Relaxed structures: amorphous SiO2/HfO2 with an oxide layer of 50% Ge and 50% V

Each slab has the added oxide between SiO2 below and HfO2 above. Learned potentials melted, quenched and relaxed it. DFT then relaxed only its middle, for up to 12 steps.

A slab (Ge4Hf24O114Si24V4), relaxed in r2SCAN:
170
Lattice="10.5 0 0 0 10.5 0 0 0 29" pbc="T T F"
O 3.696 0.195 5.012
O 1.957 2.213 5.05
O 0.95 10.071 5.099
O 6.264 9.827 5.213
O 7.103 7.134 5.386
O 8.821 9.131 5.395
Si 2.177 0.62 5.472
O 6.562 4.452 5.48
O 9.173 5.46 5.476
O 1.336 4.87 5.566
O 0.394 7.495 5.727
O 3.919 3.954 5.825
Si 7.304 8.705 5.84
Si 5.102 0.3 5.869
Si 2.313 3.588 5.916
Si 7.601 5.665 5.923
Si 10.387 9.056 5.883
O 5.554 1.892 5.988
Si 0.138 5.901 6.077
Si 5.445 3.518 6.283
O 2.238 0.575 7.081
O 10.259 9.547 7.426
O 4.855 10.169 7.353
O 2.057 3.175 7.464
O 7.612 5.646 7.545
O 6.982 8.707 7.454
O 0.058 5.784 7.691
O 5.776 3.847 7.873
Si 1.889 1.726 8.148
Si 5.565 8.991 8.219
O 4.657 7.613 8.258
O 0.335 1.472 8.545
Si 6.919 4.729 8.677
Si 10.296 10.442 8.754
O 8.034 3.611 9.134
O 8.818 0.15 9.34
Si 10.399 5.896 9.267
O 2.606 1.555 9.568
O 5.937 9.707 9.622
O 10.496 4.388 9.848
O 9.001 6.579 9.778
O 1.075 6.799 9.85
O 6.552 5.665 9.945
Si 4.134 7.34 9.917
O 0.727 9.737 9.856
O 2.998 8.474 10.235
Si 9.15 3.63 10.321
O 4.953 1.552 10.363
O 3.644 5.876 10.41
Ge 1.306 8.312 10.627
Si 5.922 0.352 10.766
Si 8.771 0.824 10.812
Si 3.488 1.967 10.84
Si 7.889 6.031 10.83
O 9.576 2.217 10.926
O 7.257 1.177 11.063
O 3.316 3.521 11.092
O 5.228 7.683 11.076
O 8.432 4.601 11.42
Si 3.58 4.944 11.765
O 9.344 10.26 11.834
O 7.798 6.943 12.148
O 0.512 8.284 12.211
O 5.641 10.168 12.201
O 3.254 1.262 12.281
Ge 4.896 8.633 12.5
O 2.298 5.303 12.739
O 4.854 4.924 12.782
Si 10.41 9.67 12.855
O 3.271 9.146 12.959
O 1.18 0.127 13.105
Si 2.77 0.145 13.329
V 8.214 5.963 13.62
O 9.773 5.13 13.668
O 7.124 4.77 13.838
O 5.438 7.726 13.831
O 9.776 1.995 14.009
Si 2.134 5.081 14.345
O 9.589 9.759 14.268
Ge 9.974 3.637 14.586
V 5.266 4.588 14.578
O 3.236 0.517 14.897
O 1.192 3.841 14.872
O 8.067 7.061 14.876
O 3.538 4.581 14.973
Si 9.781 0.699 15.054
O 5.645 2.936 15.142
O 1.688 6.474 15.056
O 6.189 10.049 15.208
Hf 6.325 8.087 15.528
O 5.712 5.779 15.62
O 0.712 0.528 15.742
Hf 5.361 1.112 15.944
O 8.95 3.843 15.971
O 8.657 1.04 16.143
Ge 2.238 0.374 16.542
Hf 1.422 7.084 16.867
O 5.011 8.286 17.023
O 7.685 8.466 17.234
O 2.141 9.14 17.215
O 3.859 0.865 17.282
Hf 8.298 2.61 17.324
O 6.518 1.396 17.599
O 0.57 5.38 17.605
O 1.671 1.552 17.848
O 10.179 7.627 17.863
O 2.883 6.719 18.134
O 6.961 3.903 18.225
O 10.011 2.681 18.335
Hf 1.33 3.652 18.333
V 8.868 8.685 18.447
O 9.715 10.148 18.408
O 3.279 3.686 18.625
O 6.712 6.507 18.64
Hf 5.866 8.351 18.727
Hf 2.83 8.731 19.215
Hf 3.277 1.376 19.36
V 6.899 5.06 19.448
O 7.28 9.626 19.373
O 4.535 10.014 19.369
Hf 6.597 0.957 19.61
Hf 10.477 1.08 19.573
Hf 10.297 6.204 19.576
Hf 3.436 5.489 19.733
O 1.808 10.35 19.72
O 8.407 1.742 19.931
O 1.393 4.934 19.94
O 8.644 5.066 19.87
O 4.492 7.491 19.971
O 8.857 7.769 19.969
O 5.002 2.099 20.102
O 1.499 2.362 20.117
O 5.283 4.84 20.112
O 1.412 7.599 20.105
O 3.223 1.019 21.72
O 6.728 1.02 21.72
O 10.226 1.019 21.721
O 3.231 6.27 21.72
O 6.732 6.269 21.717
O 10.228 6.268 21.719
O 3.232 3.547 21.92
O 6.734 3.548 21.917
O 10.231 3.547 21.919
O 3.231 8.798 21.915
O 6.729 8.797 21.912
O 10.231 8.797 21.915
Hf 1.48 2.435 22.206
Hf 4.983 2.437 22.205
Hf 8.481 2.435 22.206
Hf 1.481 7.686 22.202
Hf 4.98 7.686 22.2
Hf 8.48 7.685 22.2
Hf 3.232 5.021 23.307
Hf 6.734 5.024 23.305
Hf 10.231 5.021 23.307
Hf 3.229 10.273 23.305
Hf 6.729 10.27 23.304
Hf 10.229 10.271 23.305
O 1.478 1.067 23.679
O 4.977 1.068 23.677
O 8.479 1.068 23.681
O 1.48 3.875 23.734
O 4.984 3.877 23.731
O 8.482 3.878 23.731
O 1.482 6.316 23.675
O 4.983 6.317 23.674
O 8.48 6.32 23.678
O 1.48 9.126 23.727
O 4.98 9.126 23.728
O 8.478 9.127 23.724

A slab (Ge4Hf24O114Si24V4), relaxed in r2SCAN:
170
Lattice="10.5 0 0 0 10.5 0 0 0 30" pbc="T T F"
O 8.274 3.358 5.438
O 6.327 1.685 5.519
O 5.627 4.313 5.753
O 10.084 5.055 5.847
O 4.597 10.316 5.879
O 1.891 0.118 5.978
Si 6.782 3.162 6.01
O 0.167 2.249 6.152
Si 9.652 3.538 6.294
O 1.067 7.062 6.3
O 9.02 7.674 6.319
O 9.786 10.264 6.279
Si 5.993 0.391 6.447
O 7.184 9.766 6.382
O 3.271 8.268 6.519
O 3.303 5.57 6.595
Si 3.222 9.884 6.6
Si 0.534 0.724 6.682
Si 10.114 6.482 6.657
Si 8.67 9.215 6.81
Si 4.653 4.762 7.019
Si 2.508 6.942 7.012
O 6.888 3.154 7.638
O 4.352 3.371 7.856
O 9.363 3.619 7.877
O 5.704 0.952 7.971
O 5.41 5.811 7.985
O 9.987 6.098 8.249
O 3.261 10.345 8.152
O 0.81 0.624 8.311
Si 5.638 2.513 8.444
O 8.748 9.251 8.431
O 2.224 7.022 8.604
Si 9.175 4.836 8.916
O 6.569 7.898 8.929
Si 2.168 0.381 9.201
O 7.698 5.417 9.18
Si 6.348 6.304 9.185
Si 7.674 8.859 9.627
O 2.633 1.685 9.982
O 5.772 2.793 10.005
Si 2.434 7.93 9.987
O 1.829 9.46 9.987
O 9.796 4.344 10.334
O 6.796 10.016 10.421
O 5.627 5.949 10.535
O 3.923 8.075 10.742
O 8.433 8.02 10.814
O 1.916 7.002 11.254
Si 2.551 2.225 11.503
Si 5.612 2.81 11.617
O 1.322 3.26 11.68
Si 10.425 4.091 11.786
O 4 2.78 11.915
Si 6.494 10.398 11.995
O 6.487 1.523 12.076
Si 5.801 5.746 12.107
Si 3.325 7.297 12.109
O 6.172 4.168 12.323
O 2.198 0.883 12.36
Si 8.058 7.979 12.408
O 0.252 5.472 12.55
O 4.306 6.08 12.615
O 6.94 6.794 12.657
O 9.334 3.426 12.8
O 7.617 9.504 12.778
O 5.163 10.021 12.893
O 9.335 7.704 13.359
O 3.057 8.081 13.451
O 10.169 1.275 13.705
V 1.304 0.808 13.86
V 10.302 6.363 13.969
Si 9.302 2.589 14.183
O 4.733 1.59 14.44
O 7.834 1.929 14.442
O 1.271 9.775 14.396
Si 4.968 10.467 14.466
O 1.223 6.706 14.732
O 2.031 1.973 14.864
O 9.421 5.42 15.025
O 3.725 4.192 15.341
Hf 2.49 8.285 15.345
O 6.392 10.223 15.274
O 3.878 9.717 15.352
Ge 3.634 2.446 15.49
O 9.784 3.092 15.64
V 7.658 0.79 15.756
O 9.079 10.371 16.078
O 1.42 4.301 16.606
O 0.917 8.631 16.614
Ge 10.136 4.565 16.68
V 2.969 5.091 16.722
O 3.389 6.849 16.67
O 7.257 1.704 17.055
O 3.734 1.792 17.051
Ge 10.425 9.923 17.174
O 10.25 6.197 17.273
O 0.829 0.832 17.594
O 3.803 4.429 17.941
O 9.571 3.798 18.335
O 9.672 9.064 18.548
O 2.052 5.977 18.741
O 5.555 0.725 18.856
O 5.683 3.237 18.946
O 5.711 6.046 18.912
Hf 0.305 7.198 18.857
O 2.134 8.464 18.908
O 8.987 1.05 18.988
Hf 0.218 2.123 19.042
Hf 3.961 2.137 18.96
O 5.686 8.405 18.963
O 2.037 2.962 19.087
Hf 3.798 7.154 19.081
Hf 7.167 1.851 19.205
O 8.661 6.594 19.177
Ge 7.013 7.121 19.619
O 3.542 0.5 20.185
Hf 2.023 4.596 20.323
Hf 5.49 9.863 20.324
O 0.469 0.565 20.421
Hf 5.511 4.62 20.393
Hf 9.008 4.834 20.381
O 0.285 5.811 20.43
Hf 2.015 9.73 20.427
Hf 9.153 9.981 20.371
O 3.765 5.785 20.559
O 7.26 0.446 20.677
O 7.502 3.273 20.705
O 0.145 3.321 20.8
O 3.858 3.278 20.821
O 0.225 8.514 20.826
O 3.836 8.47 20.808
O 7.4 8.487 20.765
O 7.173 5.789 20.918
O 2.056 4.405 22.479
O 5.557 4.409 22.48
O 9.048 4.409 22.481
O 2.056 9.654 22.474
O 5.557 9.657 22.476
O 9.047 9.658 22.475
O 2.059 1.878 22.669
O 5.561 1.881 22.675
O 9.058 1.882 22.673
O 2.058 7.128 22.672
O 5.558 7.13 22.676
O 9.057 7.131 22.673
Hf 0.309 2.994 22.961
Hf 3.809 2.994 22.961
Hf 7.308 2.998 22.964
Hf 0.309 8.242 22.957
Hf 3.81 8.243 22.958
Hf 7.308 8.247 22.961
Hf 2.059 0.406 24.057
Hf 5.559 0.408 24.061
Hf 9.057 0.409 24.059
Hf 2.058 5.657 24.061
Hf 5.559 5.658 24.065
Hf 9.057 5.659 24.064
O 0.307 4.363 24.432
O 3.808 4.363 24.434
O 7.306 4.365 24.442
O 0.306 9.613 24.427
O 3.808 9.612 24.429
O 7.307 9.614 24.437
O 0.31 1.554 24.486
O 3.808 1.553 24.487
O 7.31 1.555 24.487
O 0.309 6.805 24.487
O 3.808 6.805 24.488
O 7.31 6.807 24.489

A slab (Ge4Hf24O114Si24V4), relaxed in r2SCAN:
170
Lattice="10.5 0 0 0 10.5 0 0 0 30" pbc="T T F"
O 10.432 10.447 5.288
O 2.629 0.649 5.389
O 0.204 5.222 5.386
O 7.85 9.579 5.411
O 2.8 4.302 5.505
O 0.784 2.546 5.566
O 5.471 4.987 5.617
O 8.093 5.905 5.577
O 9.876 7.841 5.739
O 6.049 7.687 5.77
O 5.212 10.276 5.785
Si 1.084 0.961 5.869
Si 1.238 4.073 5.967
Si 9.383 9.387 5.981
O 4.524 2.376 6.101
Si 6.55 6.152 6.084
Si 9.622 6.257 6.086
Si 4.257 4.004 6.201
Si 6.425 9.243 6.169
Si 4.026 0.804 6.257
O 1.032 0.646 7.457
O 1.184 4.244 7.579
O 9.28 9.691 7.586
O 6.723 6.075 7.678
O 9.85 6.064 7.705
O 3.598 0.367 7.79
O 4.113 4.438 7.758
O 6.734 9.429 7.771
Si 8.024 10.09 8.534
Si 2.177 0.593 8.579
O 7.815 1.216 8.625
Si 0.467 5.274 8.599
O 5.628 2.714 8.904
Si 4.695 4.009 9.202
Si 6.437 6.393 9.191
O 1.743 5.966 9.365
O 2.063 1.887 9.517
O 7.931 3.728 9.531
O 1.894 9.789 9.479
Si 7.101 2.35 9.57
O 5.56 7.688 9.576
O 5.598 5.171 9.835
O 7.937 6.389 9.793
O 10.136 4.787 9.908
O 8.036 9.42 9.981
Si 8.588 4.978 10.306
O 3.619 3.707 10.364
Si 2.882 2.356 10.835
Si 1.978 6.51 10.89
O 1.071 7.827 10.946
Si 1.226 9.397 10.892
O 3.543 6.86 11.136
Si 4.941 7.671 11.084
O 3.964 1.202 11.205
O 7.171 1.955 11.172
O 10.244 9.938 11.156
Si 8.763 9.356 11.417
O 4.701 9.196 11.525
O 8.262 5.198 11.893
O 6.104 6.98 12
O 8.655 7.875 12.021
O 9.711 2.015 12.064
O 1.921 2.615 12.081
O 1.373 5.667 12.12
O 2.186 9.952 12.057
Si 3.754 10.367 12.104
Si 8.192 1.521 12.374
Si 7.658 6.65 12.399
O 8.074 10.404 12.438
Ge 0.532 2.496 13.102
O 4.078 0.117 13.637
Si 1.214 5.296 13.691
O 0.159 4.05 13.755
O 7.946 2.047 13.914
O 7.625 6.588 14.017
O 2.705 4.83 14.089
O 0.885 1.519 14.522
O 0.593 6.317 14.786
O 5.091 5.666 14.894
O 5.53 8.434 14.983
O 4.564 3.074 15.088
V 6.264 6.861 15.098
Hf 4.603 10.158 15.438
O 8.485 10.234 15.392
O 6.123 0.912 15.55
V 7.799 1.234 15.495
Ge 3.637 4.739 15.558
Ge 1.624 1.839 16.097
O 2.923 0.626 16.262
O 7.136 3.297 16.307
O 2.404 3.419 16.418
V 5.456 2.965 16.531
O 2.973 6.178 16.489
O 6.98 6.673 16.556
Hf 0.286 6.308 16.752
O 9.46 7.911 17.127
O 8.289 1.347 17.233
O 0.368 1.763 17.31
O 4.658 4.327 17.299
O 4.406 9.477 17.35
Hf 8.738 9.751 17.525
O 5.138 1.79 17.738
O 9.226 5.246 17.674
O 1.433 7.476 17.849
O 1.519 9.854 17.917
O 1.151 4.905 18.088
Ge 3.22 6.991 18.12
Hf 8.212 3.36 18.174
V 3.08 10.358 18.213
O 7.2 8.831 18.286
Hf 2.819 3.735 18.527
Hf 7.893 6.805 18.451
O 5.083 7.063 18.481
O 2.544 1.636 18.661
O 7.02 4.938 18.778
O 9.805 10.178 19.103
O 3.35 5.59 19.239
O 3.169 8.481 19.217
Hf 0.576 1.477 19.383
O 9.758 3.167 19.429
O 7.189 2.501 19.571
O 9.56 6.957 19.611
Hf 0.787 8.541 19.568
Hf 5.428 8.848 19.585
O 4.241 0.063 19.663
Hf 0.082 5.13 19.768
Hf 5.335 5.382 19.772
Hf 5.472 1.705 19.886
O 4.499 3.479 19.859
O 1.606 3.408 20.172
O 1.39 6.735 20.299
O 6.787 7.012 20.299
O 1.489 10.355 20.334
O 6.642 10.441 20.271
O 5.356 8.671 21.659
O 0.23 5.039 21.845
O 5.436 5.359 21.809
O 0.23 1.592 21.879
O 0.225 8.567 21.878
O 5.559 1.668 22.028
O 2.825 5.172 22.03
O 2.747 8.633 21.971
O 2.764 1.516 22.116
Hf 1.924 3.379 22.258
O 8.02 4.872 22.32
Hf 1.718 6.834 22.277
Hf 1.636 10.33 22.341
Hf 6.751 10.328 22.264
Hf 6.96 6.699 22.447
O 7.995 8.724 22.491
O 8.07 1.24 22.916
Hf 6.872 3.177 23.406
Hf 4.234 8.607 23.385
Hf 9.598 5.058 23.504
Hf 4.354 5.307 23.539
Hf 9.657 8.399 23.542
Hf 4.286 1.42 23.638
Hf 9.831 1.72 23.637
O 3.511 3.384 23.708
O 0.595 3.383 23.784
O 0.404 6.81 23.846
O 5.583 7.136 23.822
O 5.53 10.143 23.834
O 3.091 6.924 23.875
O 2.98 10.267 23.947
O 8.464 6.75 23.965
O 0.003 10.295 23.99
O 8.682 3.33 24.346
O 6.043 4.663 24.326
O 5.812 2.111 24.646

A slab (Ge4Hf24O114Si24V4), relaxed in r2SCAN:
170
Lattice="10.5 0 0 0 10.5 0 0 0 30" pbc="T T F"
O 8.019 7.15 5.404
O 6.321 9.27 5.509
O 5.318 6.712 5.656
O 4.869 4.063 5.797
O 8.17 0.663 5.859
O 5.598 1.404 6.031
Si 6.573 7.713 5.982
O 0.346 6.641 6.051
O 3.066 2.214 6.209
Si 6.651 0.181 6.296
O 2.818 5.676 6.303
O 0.367 1.914 6.447
Si 4.449 5.534 6.396
Si 9.285 6.987 6.442
Si 4.62 2.615 6.529
O 8.524 3.012 6.628
Si 9.27 1.555 6.724
O 1.88 10.378 6.774
Si 1.857 1.486 7.006
Si 1.638 6.504 7.053
O 9.398 8.479 7.095
O 8.886 5.684 7.325
O 2.342 7.92 7.373
O 6.735 7.722 7.602
Si 8.494 4.187 7.741
O 6.513 10.289 7.894
O 9.37 0.597 8.048
O 4.791 5.529 7.992
Si 1.972 9.331 8.008
O 4.869 2.918 8.13
O 7.057 4.287 8.441
Si 9.541 9.507 8.351
O 1.124 5.967 8.52
O 2.27 1.735 8.594
Si 6.81 8.898 8.712
O 9.59 3.572 8.769
Si 5.484 4.293 8.786
O 0.569 9.319 8.844
O 3.149 9.835 9
O 8.322 9.053 9.337
Si 2.975 0.763 9.718
O 5.745 8.514 9.812
Si 0.996 5.96 10.134
Si 9.579 3.683 10.411
O 5.317 4.544 10.364
O 4.375 1.018 10.509
O 2.312 5.15 10.606
O 10.128 5.211 10.636
O 1.786 0.631 10.799
O 1.092 7.385 10.927
O 0.113 2.631 11.021
O 8.204 3.256 11.195
O 3.572 8.225 11.232
Si 5.179 8.303 11.295
Si 1.347 1.9 11.678
O 2.667 2.839 11.658
Si 5.42 5.255 11.836
O 5.711 6.852 11.818
Si 4.971 0.684 12.001
Si 2.632 4.401 11.993
Si 2.172 7.993 11.989
O 5.609 9.673 12.076
O 6.126 1.814 12.301
Si 7.227 3.019 12.498
O 4.035 4.893 12.582
O 6.547 4.476 12.684
O 1.672 9.347 12.673
O 3.727 0.619 13.075
O 1.407 4.572 13.056
O 1.15 1.341 13.179
O 2.5 7.002 13.234
Si 2.209 0.136 13.47
O 8.012 2.733 13.927
Ge 1.375 5.987 14.075
O 10.434 6.962 14.107
O 7.888 7.318 15.01
O 2.09 10.309 15.046
O 4.396 6.878 15.116
O 9.255 4.83 15.286
V 9.264 6.685 15.426
V 8.31 3.465 15.539
O 1.577 5.353 15.686
O 4.91 10.147 15.674
O 6.864 4.201 16.126
O 4.066 3.854 16.242
Ge 3.242 10.198 16.302
O 7.423 10.146 16.486
V 4.438 7.299 16.63
O 9.176 2.519 16.667
V 6.036 0.247 16.887
Ge 2.622 4.656 16.86
O 9.794 7.184 16.956
O 6.219 2.033 17.11
O 6.055 7.44 17.075
O 3.204 8.617 17.068
Ge 5.508 3.764 17.251
O 3.238 1.022 17.367
O 3.399 6.095 17.588
O 1.82 3.665 18.045
O 5.625 5.056 18.51
O 5.489 10.434 18.586
Hf 9.619 2.016 18.715
O 8.125 8.46 18.821
O 1.011 8.681 18.751
O 8.141 0.704 18.91
O 0.921 1.053 18.859
O 4.663 2.865 18.86
O 7.922 3.2 18.915
O 8.243 5.929 18.902
O 1.06 6.101 18.91
Hf 2.723 2.006 19.006
Hf 9.843 7.315 19.039
Hf 6.566 7.172 19.08
Hf 2.608 7.455 19.124
O 4.607 7.863 19.206
Hf 6.455 1.885 19.361
O 10.113 3.492 20.021
Hf 1.02 9.996 20.317
Hf 4.71 4.481 20.377
Hf 8.162 4.605 20.361
Hf 1.185 4.731 20.351
Hf 4.716 9.569 20.408
Hf 8.174 9.776 20.394
O 2.817 3.491 20.494
O 3.028 0.75 20.588
O 9.901 8.697 20.63
O 2.76 8.804 20.621
O 2.982 6.018 20.691
O 6.472 8.588 20.681
O 9.829 0.753 20.813
O 6.331 3.351 20.8
O 6.363 5.907 20.789
O 9.883 5.937 20.843
O 6.339 0.612 20.882
O 1.144 4.821 22.473
O 4.639 4.823 22.476
O 8.149 4.825 22.476
O 1.139 10.072 22.468
O 4.649 10.073 22.469
O 8.144 10.075 22.468
O 1.148 2.1 22.657
O 4.643 2.101 22.662
O 8.145 2.1 22.662
O 1.145 7.347 22.666
O 4.644 7.349 22.664
O 8.143 7.349 22.664
Hf 2.894 0.983 22.947
Hf 6.394 0.984 22.95
Hf 9.896 0.981 22.949
Hf 2.894 6.23 22.959
Hf 6.393 6.233 22.956
Hf 9.894 6.23 22.959
Hf 1.147 3.565 24.055
Hf 4.643 3.566 24.057
Hf 8.147 3.566 24.055
Hf 1.144 8.816 24.053
Hf 4.645 8.818 24.053
Hf 8.144 8.82 24.053
O 2.89 4.856 24.432
O 6.394 4.859 24.427
O 9.899 4.859 24.433
O 2.892 10.107 24.415
O 6.396 10.112 24.425
O 9.893 10.11 24.424
O 2.894 2.413 24.482
O 6.394 2.419 24.478
O 9.898 2.416 24.475
O 2.896 7.667 24.485
O 6.393 7.67 24.482
O 9.892 7.669 24.481

A slab (Ge4Hf24O114Si24V4), relaxed in r2SCAN:
170
Lattice="10.5 0 0 0 10.5 0 0 0 30" pbc="T T F"
O 5.676 0.878 5.332
O 5.989 3.707 5.465
O 4.788 8.552 5.548
O 7.83 5.786 5.74
O 5.156 6.067 6.095
Si 5.959 2.256 6.215
Si 6.423 5.077 6.241
O -0.001 6.681 6.187
O 2.629 6.923 6.227
Si 5.198 10.013 6.152
Si 4.192 7.309 6.455
O 2.158 2.069 6.609
O 1.403 4.589 6.604
Si 8.938 6.659 6.595
O 8.448 8.192 6.588
O 8.978 0.225 6.823
O 7.445 2.252 6.838
O 3.774 10.405 6.821
Si 1.363 6.176 6.927
O 10.113 2.678 7.13
O 6.44 9.789 7.173
O 4.737 2.256 7.315
Si 1.163 3.161 7.291
Si 3.377 1.341 7.405
Si 8.837 1.728 7.435
Si 8.029 9.513 7.381
O 6.666 4.734 7.835
O 8.926 6.031 8.105
O 4.245 7.67 8.052
O 1.363 6.406 8.555
O 6.693 7.176 8.676
O 1.645 3.34 8.846
Si 7.486 5.762 8.789
O 2.813 1.052 8.902
O 8.643 1.626 9.043
O 8.263 9.516 8.991
Si 5.213 7.354 9.293
Si 8.596 0.281 9.946
Si 2.315 2.242 9.868
Si 0.826 6.08 10.047
O 10.272 4.852 10.148
O 4.522 6.145 10.117
O 7.634 5.047 10.21
O 10.027 10.28 10.525
O 3.605 2.877 10.585
O 5.481 8.417 10.584
O 0.06 7.393 10.707
O 2.083 5.598 10.947
O 7.5 0.798 11.015
O 1.36 1.55 10.961
Si 8.966 4.732 11.088
O 7.962 8.28 11.234
Si 3.588 5.942 11.439
Si 0.594 0.284 11.627
O 8.897 3.264 11.719
Si 9.305 7.534 11.758
Si 6.483 8.581 11.886
Si 4.064 3.105 12.123
O 8.995 5.971 12.142
O 4.314 4.723 12.249
O 1.595 9.617 12.162
O 3.381 7.294 12.341
Si 6.685 1.088 12.396
O 5.385 2.123 12.381
O 6.231 10.022 12.657
O 10.132 0.899 12.761
Si 9.322 2.286 12.955
O 2.741 2.845 13.019
O 6.408 7.478 13.126
O 9.609 8.395 13.102
Ge 2.298 8.372 13.197
O 7.814 1.752 13.431
O 10.447 3.185 13.724
Si 1.55 2.984 14.129
O 1.235 7.415 14.265
O 3.416 9.189 14.274
Ge 7.159 6.882 14.595
O 8.821 6.349 14.723
Ge 10.025 7.674 14.66
O 1.661 1.583 14.89
O 1.86 4.285 15.031
O 6.04 5.668 15.241
Ge 3.261 9.408 15.989
O 7.356 0.002 16.124
O 9.929 0.945 16.11
O 6.8 7.83 16.074
O 9.477 8.554 16.05
O 3.851 5.573 16.477
V 5.194 6.552 16.549
O 1.546 9.229 16.506
O 3.44 0.483 16.666
Hf 1.438 0.993 16.719
V 8.423 1.142 16.774
O 4.295 8.178 16.761
Hf 1.971 4.875 16.876
O 0.733 6.382 17.026
O 1.157 2.959 17.304
O 8.144 2.73 17.422
Hf 7.998 8.916 17.372
O 4.377 2.966 18.008
Hf 1.051 7.989 18.147
O 5.688 6.516 18.191
O 8.543 0.251 18.262
O 2.803 6.856 18.593
O 9.698 8.667 18.714
O 6.197 9.248 18.699
O 0.873 0.723 18.77
O 6.663 4.3 18.756
O 2.729 9.28 18.842
O 2.461 4.336 18.902
O 9.572 4.367 18.903
Hf 4.405 8.155 19.021
V 7.883 3.219 19.167
Hf 0.596 2.932 19.27
V 3.893 2.914 19.515
O 6.976 1.885 19.721
O 4.48 1.307 20.041
O 9.5 1.981 20.005
O 0.761 6.826 20.043
O 2.295 2.179 20.132
O 7.872 6.739 20.122
Hf 9.722 10.449 20.058
Hf 6.204 0.083 20.254
Hf 2.613 0.172 20.267
Hf 6.26 5.633 20.26
Hf 2.521 5.77 20.287
Hf 9.581 5.728 20.37
O 4.494 6.735 20.491
O 4.511 4.15 20.67
O 4.447 9.448 20.747
O 7.917 4.244 20.843
O 0.854 4.353 20.848
O 7.95 9.755 20.81
O 0.93 9.665 20.854
O 2.679 0.218 22.439
O 6.179 0.222 22.44
O 9.671 0.223 22.44
O 2.68 5.468 22.438
O 6.178 5.471 22.438
O 9.671 5.472 22.439
O 2.684 2.942 22.63
O 6.184 2.945 22.636
O 9.683 2.946 22.636
O 2.684 8.193 22.632
O 6.184 8.195 22.636
O 9.682 8.197 22.636
Hf 0.933 4.059 22.922
Hf 4.433 4.06 22.923
Hf 7.932 4.062 22.925
Hf 0.934 9.309 22.923
Hf 4.435 9.309 22.924
Hf 7.932 9.312 22.927
Hf 2.684 1.473 24.023
Hf 6.183 1.474 24.026
Hf 9.682 1.476 24.025
Hf 2.684 6.722 24.021
Hf 6.184 6.722 24.024
Hf 9.682 6.725 24.024
O 0.93 0.18 24.393
O 4.434 0.179 24.395
O 7.929 0.183 24.4
O 0.936 2.621 24.449
O 4.431 2.621 24.45
O 0.93 5.43 24.391
O 4.433 5.429 24.394
O 7.928 5.432 24.398
O 0.936 7.87 24.448
O 4.433 7.871 24.45
O 7.934 2.624 24.451
O 7.935 7.874 24.452
